Relaxed structures from a DFT study of the etch step (*N)2(*NH)SiF + H2O(g) → (*N)2SiF(OH)···*NH2 (H2O adding across the Si-N back bond (to *NH); biaxially strained by +4%) on β-Si3N4(0001) with 6.0 NH2 and 6.0 NH per nm²

They can include metastable forms, forms that only their symmetry keeps from distorting, and reference structures, such as a clean host or a free molecule. Many lattices were held, and may come from another functional. Learned potentials proposed many of the starting structures, and made any amorphous part.

A slab (1 F, 43 H, 68 N and 45 Si atoms), relaxed in r2SCAN+rVV10 with the first 60 atoms held:
157
Lattice="13.6845 0 0 -6.8422 11.8511 0 0 0 22.5" pbc="T T F"
H 11.343 1.016 6
H 7.133 1.415 6
H 2.05 1.52 6
H 4.501 4.966 6
H 0.291 5.365 6
H 8.892 5.47 6
H -2.341 8.916 6
H 7.133 9.316 6
H 2.05 9.421 6
H 4.728 1.94 6.36
H -0.684 2.836 6.36
H 9.639 3.125 6.359
H -2.114 5.891 6.36
H 6.159 6.786 6.36
H 2.797 7.075 6.359
H 4.728 9.841 6.36
H -0.684 10.736 6.36
H -4.045 11.026 6.359
N 9.123 0 7.197
Si 10.906 0.221 7.197
Si 8.04 1.434 7.197
Si 1.581 2.296 7.197
N -0.212 2.488 7.197
N 4.794 2.523 7.197
N 9.102 2.89 7.197
N 2.281 3.95 7.197
Si 4.064 4.171 7.197
Si 1.198 5.384 7.197
Si 8.423 6.246 7.197
N 6.631 6.438 7.197
N -2.049 6.474 7.197
N 2.26 6.84 7.197
N -4.561 7.901 7.197
Si -2.779 8.122 7.197
Si 8.04 9.334 7.197
Si 1.581 10.196 7.197
N -0.211 10.389 7.197
N 4.794 10.424 7.197
N -4.582 10.79 7.197
N 4.561 0 8.649
N 11.424 1.061 8.649
N 2.049 1.427 8.649
N 7.054 1.462 8.649
Si 5.262 1.655 8.649
Si -1.198 2.517 8.649
Si 9.621 3.729 8.649
N -2.281 3.95 8.649
N 4.582 5.011 8.649
N 0.212 5.413 8.649
N 8.891 5.378 8.649
Si -1.581 5.605 8.649
Si 5.645 6.467 8.649
Si 2.779 7.68 8.649
N 4.561 7.901 8.649
N -2.26 8.961 8.649
N 2.049 9.328 8.649
N 7.054 9.363 8.649
Si 5.262 9.555 8.649
Si -1.198 10.418 8.649
Si -4.064 11.63 8.649
N 9.123 0 10.108
Si 10.904 0.191 10.077
Si 8.067 1.446 10.077
Si 1.56 2.319 10.066
N -0.22 2.486 10.08
N 4.799 2.516 10.079
N 9.109 2.899 10.078
N 2.28 3.955 10.101
Si 4.061 4.144 10.075
Si 1.224 5.4 10.075
Si 8.4 6.262 10.077
N 6.62 6.435 10.077
N -2.043 6.464 10.077
N 2.264 6.851 10.077
N -4.561 7.9 10.106
Si -2.781 8.093 10.078
Si 8.065 9.343 10.077
Si 1.556 10.214 10.077
N -0.223 10.389 10.078
N 4.799 10.415 10.077
N -4.58 10.8 10.078
N 11.432 1.051 11.514
N 2.054 1.439 11.499
N 7.057 1.471 11.512
Si 5.286 1.627 11.524
Si -1.23 2.502 11.529
Si 9.632 3.763 11.526
N 4.586 5.004 11.512
N 0.214 5.422 11.51
N 8.884 5.375 11.512
Si -1.558 5.583 11.527
Si 5.613 6.458 11.526
Si 2.787 7.715 11.525
N -2.256 8.956 11.511
N 2.038 9.327 11.511
N 7.055 9.361 11.508
Si 5.288 9.53 11.525
Si -1.234 10.407 11.527
Si -4.06 11.662 11.527
N 4.559 0.001 11.628
N -2.275 3.947 11.631
N 4.56 7.899 11.625
N -4.599 10.709 12.847
Si 10.862 0.202 12.934
Si 8.078 1.403 12.93
Si 1.585 2.364 12.885
N -0.129 2.531 12.872
N 4.702 2.564 12.856
N 9.117 2.792 12.858
Si 4.017 4.161 12.931
Si 1.229 5.36 12.93
Si 8.433 6.294 12.932
N -2.141 6.515 12.855
N 6.707 6.494 12.861
N 2.27 6.746 12.859
Si -2.826 8.115 12.937
Si 8.071 9.31 12.933
Si 1.588 10.241 12.932
N -0.135 10.446 12.858
N 4.703 10.459 12.856
N 2.278 3.953 13.055
N 9.119 7.904 13.07
N 2.279 11.85 13.074
H 6.402 7.187 13.55
H 4.405 1.965 13.622
H 9.864 2.717 13.552
H -0.431 3.23 13.557
H -2.572 5.907 13.555
H 3.013 6.676 13.557
H 4.279 9.85 13.558
H -0.455 11.111 13.565
H -3.981 10.786 13.652
F 2.057 1.552 14.19
N 11.318 1.116 14.324
N 7.064 1.358 14.33
N 4.468 5.064 14.326
N 0.21 5.281 14.317
N 8.996 5.437 14.32
N -2.357 9.008 14.333
N 7.053 9.24 14.324
N 2.149 9.386 14.322
H 12.303 1.345 14.404
H 6.421 2.135 14.43
H 8.726 4.462 14.38
H 5.444 5.331 14.394
H -0.495 6.003 14.403
H 1.873 8.413 14.388
H -1.372 9.237 14.408
H 6.372 9.989 14.399
H 10.954 0.79 15.21
H 7.54 1.179 15.205
H 4.108 4.743 15.215
H 0.657 5.09 15.203
H 8.884 5.902 15.211
H -2.725 8.687 15.218
H 7.529 9.107 15.206
H 2.048 9.855 15.212

A slab (1 F, 45 H, 68 N, 1 O and 45 Si atoms), relaxed in r2SCAN+rVV10 with the first 60 atoms held:
160
Lattice="13.6845 0 0 -6.8422 11.8511 0 0 0 25" pbc="T T F"
H 11.343 1.016 6
H 7.133 1.415 6
H 2.05 1.52 6
H 4.501 4.966 6
H 0.291 5.365 6
H 8.892 5.47 6
H -2.341 8.916 6
H 7.133 9.316 6
H 2.05 9.421 6
H 4.728 1.94 6.36
H -0.684 2.836 6.36
H 9.639 3.125 6.359
H -2.114 5.891 6.36
H 6.159 6.786 6.36
H 2.797 7.075 6.359
H 4.728 9.841 6.36
H -0.684 10.736 6.36
H -4.045 11.026 6.359
N 9.123 0 7.197
Si 10.906 0.221 7.197
Si 8.04 1.434 7.197
Si 1.581 2.296 7.197
N -0.212 2.488 7.197
N 4.794 2.523 7.197
N 9.102 2.89 7.197
N 2.281 3.95 7.197
Si 4.064 4.171 7.197
Si 1.198 5.384 7.197
Si 8.423 6.246 7.197
N 6.631 6.438 7.197
N -2.049 6.474 7.197
N 2.26 6.84 7.197
N -4.561 7.901 7.197
Si -2.779 8.122 7.197
Si 8.04 9.334 7.197
Si 1.581 10.196 7.197
N -0.211 10.389 7.197
N 4.794 10.424 7.197
N -4.582 10.79 7.197
N 4.561 0 8.649
N 11.424 1.061 8.649
N 2.049 1.427 8.649
N 7.054 1.462 8.649
Si 5.262 1.655 8.649
Si -1.198 2.517 8.649
Si 9.621 3.729 8.649
N -2.281 3.95 8.649
N 4.582 5.011 8.649
N 0.212 5.413 8.649
N 8.891 5.378 8.649
Si -1.581 5.605 8.649
Si 5.645 6.467 8.649
Si 2.779 7.68 8.649
N 4.561 7.901 8.649
N -2.26 8.961 8.649
N 2.049 9.328 8.649
N 7.054 9.363 8.649
Si 5.262 9.555 8.649
Si -1.198 10.418 8.649
Si -4.064 11.63 8.649
N 9.124 0 10.111
Si 10.905 0.191 10.078
Si 8.067 1.442 10.076
Si 1.56 2.32 10.065
N -0.221 2.489 10.079
N 4.797 2.514 10.081
N 9.108 2.897 10.076
N 2.281 3.954 10.104
Si 4.062 4.145 10.076
Si 1.226 5.401 10.075
Si 8.4 6.265 10.074
N 6.62 6.435 10.077
N -2.042 6.464 10.077
N 2.266 6.852 10.08
N -4.559 7.899 10.101
Si -2.782 8.093 10.077
Si 8.066 9.341 10.079
Si 1.556 10.212 10.079
N -0.223 10.39 10.078
N 4.802 10.417 10.081
N -4.58 10.8 10.079
N 11.427 1.06 11.513
N 2.047 1.437 11.501
N 7.055 1.463 11.51
Si 5.283 1.623 11.524
Si -1.234 2.507 11.523
Si 9.627 3.766 11.518
N 4.586 5.005 11.513
N 0.216 5.42 11.509
N 8.884 5.376 11.505
Si -1.555 5.587 11.526
Si 5.613 6.461 11.527
Si 2.792 7.72 11.529
N -2.255 8.954 11.509
N 2.041 9.328 11.512
N 7.062 9.351 11.51
Si 5.298 9.536 11.533
Si -1.233 10.405 11.528
Si -4.065 11.656 11.531
N -2.279 3.95 11.634
N 4.565 7.904 11.628
N -2.287 11.849 11.632
N 9.091 2.8 12.847
Si 10.862 0.205 12.936
Si 8.071 1.394 12.929
Si 1.579 2.369 12.88
N -0.138 2.551 12.877
N 4.704 2.564 12.855
Si 4.019 4.161 12.933
Si 1.233 5.364 12.928
Si 8.435 6.292 12.924
N -2.13 6.517 12.859
N 6.708 6.489 12.862
N 2.269 6.749 12.86
Si -2.823 8.113 12.934
Si 8.07 9.299 12.944
Si 1.595 10.235 12.94
N -0.13 10.441 12.854
N 4.739 10.489 12.853
N -4.616 10.714 12.858
N -4.556 7.893 13.05
N 2.278 3.951 13.057
N 2.281 11.849 13.077
H -0.394 3.319 13.508
H 6.401 7.183 13.549
H 4.434 1.971 13.635
H 9.782 2.822 13.591
H -2.56 5.908 13.558
H 3.002 6.695 13.57
H -0.462 11.08 13.576
H 4.497 9.907 13.653
H -3.983 10.776 13.653
F 2.032 1.543 14.191
N 7.071 1.354 14.335
H 12.09 1.735 14.289
N 4.466 5.06 14.328
N 0.21 5.269 14.313
N 8.994 5.437 14.32
N -2.368 9.013 14.328
N 2.139 9.391 14.333
N 11.354 1.042 14.367
H 8.633 4.495 14.426
H 5.437 5.342 14.397
H -0.49 5.996 14.408
H 1.846 8.428 14.444
H -1.384 9.223 14.439
N 7.105 9.18 14.363
H 6.444 2.138 14.471
H 6.713 10.049 14.727
H 10.669 1.282 15.067
H 7.605 8.744 15.129
H 0.654 0.331 15.244
H 7.515 1.089 15.203
H 4.103 4.748 15.218
H 0.657 5.067 15.197
H 8.937 5.94 15.196
H -2.794 8.754 15.206
H 2.154 9.884 15.214
H 12.815 0.223 15.339
O 6.796 11.783 15.777

A slab (1 F, 45 H, 68 N, 1 O and 45 Si atoms), relaxed in r2SCAN+rVV10 with the first 60 atoms held:
160
Lattice="13.6845 0 0 -6.8422 11.8511 0 0 0 25" pbc="T T F"
H 11.343 1.016 6
H 7.133 1.415 6
H 2.05 1.52 6
H 4.501 4.966 6
H 0.291 5.365 6
H 8.892 5.47 6
H -2.341 8.916 6
H 7.133 9.316 6
H 2.05 9.421 6
H 4.728 1.94 6.36
H -0.684 2.836 6.36
H 9.639 3.125 6.359
H -2.114 5.891 6.36
H 6.159 6.786 6.36
H 2.797 7.075 6.359
H 4.728 9.841 6.36
H -0.684 10.736 6.36
H -4.045 11.026 6.359
N 9.123 0 7.197
Si 10.906 0.221 7.197
Si 8.04 1.434 7.197
Si 1.581 2.296 7.197
N -0.212 2.488 7.197
N 4.794 2.523 7.197
N 9.102 2.89 7.197
N 2.281 3.95 7.197
Si 4.064 4.171 7.197
Si 1.198 5.384 7.197
Si 8.423 6.246 7.197
N 6.631 6.438 7.197
N -2.049 6.474 7.197
N 2.26 6.84 7.197
N -4.561 7.901 7.197
Si -2.779 8.122 7.197
Si 8.04 9.334 7.197
Si 1.581 10.196 7.197
N -0.211 10.389 7.197
N 4.794 10.424 7.197
N -4.582 10.79 7.197
N 4.561 0 8.649
N 11.424 1.061 8.649
N 2.049 1.427 8.649
N 7.054 1.462 8.649
Si 5.262 1.655 8.649
Si -1.198 2.517 8.649
Si 9.621 3.729 8.649
N -2.281 3.95 8.649
N 4.582 5.011 8.649
N 0.212 5.413 8.649
N 8.891 5.378 8.649
Si -1.581 5.605 8.649
Si 5.645 6.467 8.649
Si 2.779 7.68 8.649
N 4.561 7.901 8.649
N -2.26 8.961 8.649
N 2.049 9.328 8.649
N 7.054 9.363 8.649
Si 5.262 9.555 8.649
Si -1.198 10.418 8.649
Si -4.064 11.63 8.649
N 9.124 0 10.11
Si 10.904 0.19 10.077
Si 8.068 1.446 10.077
Si 1.56 2.32 10.064
N -0.221 2.486 10.08
N 4.798 2.515 10.08
N 9.109 2.899 10.078
N 2.28 3.954 10.102
Si 4.061 4.145 10.076
Si 1.223 5.401 10.077
Si 8.399 6.263 10.078
N 6.62 6.436 10.077
N -2.042 6.465 10.077
N 2.264 6.851 10.078
N -4.561 7.9 10.108
Si -2.782 8.093 10.078
Si 8.065 9.344 10.078
Si 1.556 10.214 10.077
N -0.223 10.389 10.078
N 4.8 10.415 10.077
N -4.58 10.801 10.078
N 11.432 1.052 11.514
N 2.054 1.436 11.5
N 7.058 1.469 11.512
Si 5.288 1.629 11.524
Si -1.233 2.504 11.527
Si 9.63 3.764 11.526
N 4.586 5.005 11.51
N 0.214 5.423 11.512
N 8.884 5.376 11.512
Si -1.557 5.585 11.529
Si 5.613 6.458 11.527
Si 2.787 7.714 11.527
N -2.256 8.956 11.512
N 2.039 9.327 11.512
N 7.056 9.365 11.509
Si 5.287 9.53 11.526
Si -1.233 10.407 11.527
Si -4.057 11.658 11.528
N 4.56 0.002 11.629
N -2.276 3.949 11.63
N 4.561 7.9 11.625
Si 10.862 0.203 12.935
Si 8.078 1.404 12.93
Si 1.58 2.376 12.866
N -0.131 2.535 12.87
N 4.709 2.571 12.854
N 9.115 2.794 12.858
Si 4.023 4.168 12.936
Si 1.226 5.365 12.937
Si 8.433 6.295 12.932
N -2.139 6.517 12.857
N 6.708 6.493 12.859
N 2.268 6.75 12.861
Si -2.825 8.114 12.936
Si 8.071 9.31 12.935
Si 1.589 10.24 12.933
N -0.134 10.447 12.859
N 4.703 10.461 12.857
N -4.596 10.711 12.852
N 2.28 3.954 13.048
N 9.121 -0.001 13.074
N -4.564 7.906 13.071
H -0.425 3.244 13.549
H 4.456 1.981 13.642
H 9.86 2.721 13.554
H -2.563 5.909 13.561
H 3.009 6.678 13.562
H 6.396 7.17 13.559
H 4.276 9.85 13.557
H -3.952 10.758 13.639
H -0.455 11.112 13.564
F 2.04 1.592 14.212
N 11.317 1.12 14.323
N 7.068 1.357 14.334
N 4.445 5.059 14.338
N 0.23 5.262 14.333
N 9 5.441 14.321
N -2.359 9.013 14.332
N 7.051 9.239 14.325
N 2.152 9.388 14.323
H 12.299 1.359 14.398
H 8.727 4.467 14.384
H 1.878 8.415 14.393
H -1.373 9.237 14.404
H 6.367 9.984 14.399
H 6.452 2.153 14.458
H 5.416 5.319 14.458
H -0.471 5.983 14.456
H 10.955 0.797 15.21
H 7.546 1.147 15.2
H 3.995 4.795 15.206
H 0.7 5.03 15.2
H 8.883 5.908 15.211
H -2.718 8.676 15.215
H 7.526 9.103 15.208
H 2.057 9.859 15.212
H 2.236 3.102 15.52
O 2.313 3.74 16.246
H 2.249 3.208 17.044

A slab (1 F, 45 H, 68 N, 1 O and 45 Si atoms), relaxed in r2SCAN+rVV10 with the first 60 atoms held:
160
Lattice="13.6845 0 0 -6.8422 11.8511 0 0 0 25" pbc="T T F"
H 11.343 1.016 6
H 7.133 1.415 6
H 2.05 1.52 6
H 4.501 4.966 6
H 0.291 5.365 6
H 8.892 5.47 6
H -2.341 8.916 6
H 7.133 9.316 6
H 2.05 9.421 6
H 4.728 1.94 6.36
H -0.684 2.836 6.36
H 9.639 3.125 6.359
H -2.114 5.891 6.36
H 6.159 6.786 6.36
H 2.797 7.075 6.359
H 4.728 9.841 6.36
H -0.684 10.736 6.36
H -4.045 11.026 6.359
N 9.123 0 7.197
Si 10.906 0.221 7.197
Si 8.04 1.434 7.197
Si 1.581 2.296 7.197
N -0.212 2.488 7.197
N 4.794 2.523 7.197
N 9.102 2.89 7.197
N 2.281 3.95 7.197
Si 4.064 4.171 7.197
Si 1.198 5.384 7.197
Si 8.423 6.246 7.197
N 6.631 6.438 7.197
N -2.049 6.474 7.197
N 2.26 6.84 7.197
N -4.561 7.901 7.197
Si -2.779 8.122 7.197
Si 8.04 9.334 7.197
Si 1.581 10.196 7.197
N -0.211 10.389 7.197
N 4.794 10.424 7.197
N -4.582 10.79 7.197
N 4.561 0 8.649
N 11.424 1.061 8.649
N 2.049 1.427 8.649
N 7.054 1.462 8.649
Si 5.262 1.655 8.649
Si -1.198 2.517 8.649
Si 9.621 3.729 8.649
N -2.281 3.95 8.649
N 4.582 5.011 8.649
N 0.212 5.413 8.649
N 8.891 5.378 8.649
Si -1.581 5.605 8.649
Si 5.645 6.467 8.649
Si 2.779 7.68 8.649
N 4.561 7.901 8.649
N -2.26 8.961 8.649
N 2.049 9.328 8.649
N 7.054 9.363 8.649
Si 5.262 9.555 8.649
Si -1.198 10.418 8.649
Si -4.064 11.63 8.649
N 9.124 -0.001 10.109
Si 10.904 0.19 10.077
Si 8.067 1.444 10.078
Si 1.56 2.319 10.065
N -0.221 2.486 10.079
N 4.797 2.515 10.081
N 9.108 2.898 10.078
N 2.279 3.954 10.103
Si 4.061 4.146 10.077
Si 1.223 5.4 10.077
Si 8.4 6.263 10.077
N 6.621 6.436 10.076
N -2.041 6.465 10.078
N 2.264 6.851 10.078
N -4.561 7.9 10.108
Si -2.781 8.093 10.078
Si 8.066 9.345 10.077
Si 1.557 10.212 10.078
N -0.222 10.387 10.077
N 4.801 10.416 10.077
N -4.579 10.801 10.078
N 11.431 1.052 11.513
N 2.054 1.436 11.5
N 7.059 1.464 11.513
Si 5.287 1.628 11.527
Si -1.233 2.504 11.526
Si 9.629 3.763 11.526
N 4.58 5.013 11.508
N 0.216 5.421 11.513
N 8.883 5.376 11.512
Si -1.557 5.583 11.528
Si 5.612 6.461 11.524
Si 2.788 7.713 11.527
N -2.253 8.954 11.512
N 2.038 9.325 11.513
N 7.057 9.366 11.509
Si 5.288 9.532 11.526
Si -1.232 10.407 11.526
Si -4.055 11.659 11.527
N -2.278 3.948 11.629
N 4.561 7.902 11.625
N -2.28 11.85 11.626
N 4.718 2.573 12.849
Si 10.861 0.204 12.934
Si 8.076 1.404 12.933
Si 1.581 2.372 12.872
N -0.13 2.539 12.867
N 9.112 2.796 12.859
Si 4.032 4.163 12.935
Si 1.235 5.357 12.933
Si 8.432 6.295 12.931
N -2.14 6.513 12.858
N 6.708 6.501 12.857
N 2.276 6.743 12.862
Si -2.825 8.112 12.935
Si 8.074 9.31 12.933
Si 1.589 10.241 12.932
N -0.135 10.445 12.86
N 4.704 10.462 12.857
N -4.591 10.707 12.85
N 2.286 3.947 13.057
N -4.563 7.904 13.07
N 2.279 11.85 13.074
H 6.403 7.192 13.547
H 9.856 2.724 13.556
H -0.429 3.239 13.551
H -2.578 5.905 13.554
H 3.017 6.668 13.563
H 4.278 9.851 13.557
H -3.942 10.749 13.635
H -0.452 11.118 13.559
H 4.6 2.045 13.71
F 2.002 1.541 14.201
N 11.316 1.121 14.323
N 7.081 1.342 14.347
N 4.481 5.061 14.332
N 0.217 5.272 14.321
H 5.455 5.35 14.341
N 8.997 5.44 14.32
N -2.356 9.008 14.333
N 7.053 9.238 14.323
N 2.154 9.387 14.321
H 12.3 1.354 14.401
H 8.721 4.466 14.378
H -0.491 5.993 14.405
H 1.884 8.412 14.389
H -1.369 9.238 14.391
H 6.369 9.983 14.399
H 6.467 2.127 14.529
H 10.951 0.801 15.209
H 7.57 1.085 15.194
H 4.248 4.604 15.207
H 0.676 5.098 15.205
H 8.863 5.904 15.209
H -2.691 8.643 15.215
H 7.526 9.097 15.207
H 2.061 9.855 15.212
H 3.228 2.005 15.474
O 4.042 2.28 15.923
H 4.282 1.528 16.472

A slab (1 F, 45 H, 68 N, 1 O and 45 Si atoms), relaxed in r2SCAN+rVV10 with the first 60 atoms held:
160
Lattice="13.6845 0 0 -6.8422 11.8511 0 0 0 25" pbc="T T F"
H 11.343 1.016 6
H 7.133 1.415 6
H 2.05 1.52 6
H 4.501 4.966 6
H 0.291 5.365 6
H 8.892 5.47 6
H -2.341 8.916 6
H 7.133 9.316 6
H 2.05 9.421 6
H 4.728 1.94 6.36
H -0.684 2.836 6.36
H 9.639 3.125 6.359
H -2.114 5.891 6.36
H 6.159 6.786 6.36
H 2.797 7.075 6.359
H 4.728 9.841 6.36
H -0.684 10.736 6.36
H -4.045 11.026 6.359
N 9.123 0 7.197
Si 10.906 0.221 7.197
Si 8.04 1.434 7.197
Si 1.581 2.296 7.197
N -0.212 2.488 7.197
N 4.794 2.523 7.197
N 9.102 2.89 7.197
N 2.281 3.95 7.197
Si 4.064 4.171 7.197
Si 1.198 5.384 7.197
Si 8.423 6.246 7.197
N 6.631 6.438 7.197
N -2.049 6.474 7.197
N 2.26 6.84 7.197
N -4.561 7.901 7.197
Si -2.779 8.122 7.197
Si 8.04 9.334 7.197
Si 1.581 10.196 7.197
N -0.211 10.389 7.197
N 4.794 10.424 7.197
N -4.582 10.79 7.197
N 4.561 0 8.649
N 11.424 1.061 8.649
N 2.049 1.427 8.649
N 7.054 1.462 8.649
Si 5.262 1.655 8.649
Si -1.198 2.517 8.649
Si 9.621 3.729 8.649
N -2.281 3.95 8.649
N 4.582 5.011 8.649
N 0.212 5.413 8.649
N 8.891 5.378 8.649
Si -1.581 5.605 8.649
Si 5.645 6.467 8.649
Si 2.779 7.68 8.649
N 4.561 7.901 8.649
N -2.26 8.961 8.649
N 2.049 9.328 8.649
N 7.054 9.363 8.649
Si 5.262 9.555 8.649
Si -1.198 10.418 8.649
Si -4.064 11.63 8.649
N 9.122 0.001 10.108
Si 10.903 0.192 10.079
Si 8.067 1.446 10.077
Si 1.559 2.32 10.063
N -0.22 2.485 10.082
N 4.797 2.515 10.079
N 9.11 2.898 10.078
N 2.28 3.955 10.103
Si 4.061 4.145 10.075
Si 1.223 5.401 10.076
Si 8.401 6.262 10.077
N 6.622 6.436 10.076
N -2.043 6.464 10.078
N 2.265 6.851 10.078
N -4.561 7.9 10.108
Si -2.781 8.092 10.078
Si 8.065 9.344 10.077
Si 1.556 10.215 10.076
N -0.224 10.39 10.079
N 4.798 10.415 10.076
N -4.581 10.802 10.081
N 11.43 1.049 11.516
N 2.061 1.442 11.497
N 7.055 1.472 11.511
Si 5.284 1.628 11.524
Si -1.226 2.495 11.536
Si 9.636 3.76 11.527
N 4.589 5.007 11.509
N 0.215 5.424 11.511
N 8.888 5.374 11.511
Si -1.556 5.581 11.529
Si 5.615 6.46 11.525
Si 2.786 7.717 11.525
N -2.258 8.957 11.511
N 2.038 9.328 11.51
N 7.053 9.364 11.507
Si 5.283 9.531 11.523
Si -1.234 10.407 11.527
Si -4.063 11.662 11.532
N 4.556 0 11.634
N -2.271 3.944 11.634
N 4.561 7.9 11.625
Si 10.861 0.204 12.942
Si 8.077 1.404 12.928
Si 1.597 2.384 12.87
N -0.115 2.512 12.871
N 4.704 2.57 12.854
N 9.119 2.792 12.859
Si 4.024 4.169 12.93
Si 1.227 5.368 12.933
Si 8.436 6.292 12.93
N -2.136 6.516 12.859
N 6.711 6.491 12.858
N 2.267 6.755 12.86
Si -2.824 8.112 12.934
Si 8.065 9.298 12.931
Si 1.587 10.244 12.93
N -0.137 10.445 12.859
N 4.701 10.457 12.858
N -4.612 10.717 12.869
N 2.284 3.967 13.05
N 9.117 0.001 13.064
N -4.562 7.904 13.065
H 6.411 7.184 13.549
H 4.247 9.849 13.544
H 4.413 1.974 13.624
H 9.869 2.716 13.552
H -0.454 3.137 13.605
H -2.567 5.909 13.56
H 3.008 6.687 13.56
H -3.92 10.714 13.619
H -0.454 11.114 13.562
F 2.118 1.592 14.181
N 7.061 1.356 14.328
N 4.474 5.07 14.325
N 0.219 5.283 14.325
N 9.003 5.442 14.32
N -2.37 9.023 14.324
N 7.032 9.21 14.307
N 2.157 9.394 14.318
H 6.257 9.863 14.342
N 11.296 1.093 14.352
H 6.427 2.139 14.434
H 8.74 4.464 14.383
H 5.45 5.337 14.395
H -0.486 6.005 14.423
H 1.875 8.424 14.4
H -1.387 9.259 14.407
H 12.285 1.102 14.586
H -6.176 11.508 14.867
H 10.786 0.804 15.178
H 7.537 1.169 15.201
H 4.109 4.758 15.214
H 0.669 5.083 15.207
H 8.887 5.908 15.21
H -2.748 8.715 15.21
H 7.466 9.126 15.216
H 2.089 9.873 15.206
O 0.342 0.085 15.673
H 0.914 0.857 15.732

A slab (1 F, 45 H, 68 N, 1 O and 45 Si atoms), relaxed in r2SCAN+rVV10 with the first 60 atoms held:
160
Lattice="13.6845 0 0 -6.8422 11.8511 0 0 0 25" pbc="T T F"
H 11.343 1.016 6
H 7.133 1.415 6
H 2.05 1.52 6
H 4.501 4.966 6
H 0.291 5.365 6
H 8.892 5.47 6
H -2.341 8.916 6
H 7.133 9.316 6
H 2.05 9.421 6
H 4.728 1.94 6.36
H -0.684 2.836 6.36
H 9.639 3.125 6.359
H -2.114 5.891 6.36
H 6.159 6.786 6.36
H 2.797 7.075 6.359
H 4.728 9.841 6.36
H -0.684 10.736 6.36
H -4.045 11.026 6.359
N 9.123 0 7.197
Si 10.906 0.221 7.197
Si 8.04 1.434 7.197
Si 1.581 2.296 7.197
N -0.212 2.488 7.197
N 4.794 2.523 7.197
N 9.102 2.89 7.197
N 2.281 3.95 7.197
Si 4.064 4.171 7.197
Si 1.198 5.384 7.197
Si 8.423 6.246 7.197
N 6.631 6.438 7.197
N -2.049 6.474 7.197
N 2.26 6.84 7.197
N -4.561 7.901 7.197
Si -2.779 8.122 7.197
Si 8.04 9.334 7.197
Si 1.581 10.196 7.197
N -0.211 10.389 7.197
N 4.794 10.424 7.197
N -4.582 10.79 7.197
N 4.561 0 8.649
N 11.424 1.061 8.649
N 2.049 1.427 8.649
N 7.054 1.462 8.649
Si 5.262 1.655 8.649
Si -1.198 2.517 8.649
Si 9.621 3.729 8.649
N -2.281 3.95 8.649
N 4.582 5.011 8.649
N 0.212 5.413 8.649
N 8.891 5.378 8.649
Si -1.581 5.605 8.649
Si 5.645 6.467 8.649
Si 2.779 7.68 8.649
N 4.561 7.901 8.649
N -2.26 8.961 8.649
N 2.049 9.328 8.649
N 7.054 9.363 8.649
Si 5.262 9.555 8.649
Si -1.198 10.418 8.649
Si -4.064 11.63 8.649
N 9.123 0.001 10.107
Si 10.903 0.192 10.08
Si 8.067 1.446 10.076
Si 1.559 2.32 10.063
N -0.22 2.484 10.082
N 4.798 2.516 10.079
N 9.109 2.899 10.078
N 2.28 3.955 10.102
Si 4.06 4.144 10.075
Si 1.223 5.401 10.077
Si 8.401 6.262 10.078
N 6.621 6.436 10.076
N -2.043 6.463 10.078
N 2.264 6.851 10.078
N -4.562 7.901 10.109
Si -2.781 8.092 10.078
Si 8.065 9.345 10.078
Si 1.556 10.215 10.076
N -0.224 10.39 10.078
N 4.798 10.415 10.076
N -4.581 10.802 10.08
N 11.431 1.047 11.518
N 2.062 1.442 11.496
N 7.056 1.473 11.511
Si 5.285 1.629 11.524
Si -1.227 2.494 11.536
Si 9.636 3.761 11.527
N 4.587 5.006 11.509
N 0.215 5.425 11.511
N 8.888 5.375 11.512
Si -1.557 5.581 11.529
Si 5.613 6.459 11.523
Si 2.785 7.716 11.525
N -2.258 8.956 11.512
N 2.038 9.328 11.51
N 7.053 9.368 11.51
Si 5.283 9.531 11.523
Si -1.234 10.407 11.527
Si -4.06 11.661 11.53
N 4.558 0.001 11.631
N -2.272 3.944 11.633
N 4.56 7.899 11.626
Si 10.863 0.204 12.945
Si 8.077 1.404 12.928
Si 1.594 2.382 12.868
N -0.116 2.51 12.87
N 4.705 2.57 12.854
N 9.119 2.793 12.86
Si 4.022 4.167 12.93
Si 1.225 5.367 12.934
Si 8.437 6.293 12.931
N -2.139 6.516 12.856
N 6.71 6.489 12.856
N 2.267 6.753 12.86
Si -2.824 8.113 12.936
Si 8.069 9.306 12.932
Si 1.586 10.244 12.929
N -0.137 10.444 12.859
N 4.698 10.453 12.861
N -4.603 10.712 12.859
N 9.117 0.001 13.062
N 2.283 3.965 13.051
N -4.564 7.907 13.074
H 6.404 7.177 13.547
H 4.216 9.844 13.529
H 4.421 1.975 13.628
H 9.869 2.717 13.552
H -0.459 3.122 13.612
H -2.56 5.909 13.562
H 3.007 6.686 13.561
H -3.934 10.735 13.629
H -0.454 11.115 13.562
F 2.114 1.586 14.18
N 7.063 1.354 14.327
N 4.474 5.068 14.326
N 0.218 5.285 14.325
N 8.999 5.442 14.322
N -2.362 9.016 14.328
N 7.037 9.238 14.308
N 2.16 9.395 14.317
H 6.193 9.797 14.33
N 11.292 1.091 14.357
H 6.431 2.138 14.439
H 8.737 4.464 14.384
H 5.452 5.323 14.4
H -0.481 6.01 14.433
H 1.876 8.426 14.401
H -1.38 9.252 14.406
H 12.274 1.081 14.622
H -6.416 11.276 15.125
H 10.752 0.825 15.172
H 7.535 1.156 15.2
H 4.101 4.76 15.213
H 0.655 5.051 15.206
H 8.892 5.906 15.213
H -2.735 8.706 15.215
H 7.394 9.003 15.222
H 2.096 9.875 15.204
H 0.955 0.795 15.456
O 0.277 0.166 15.732
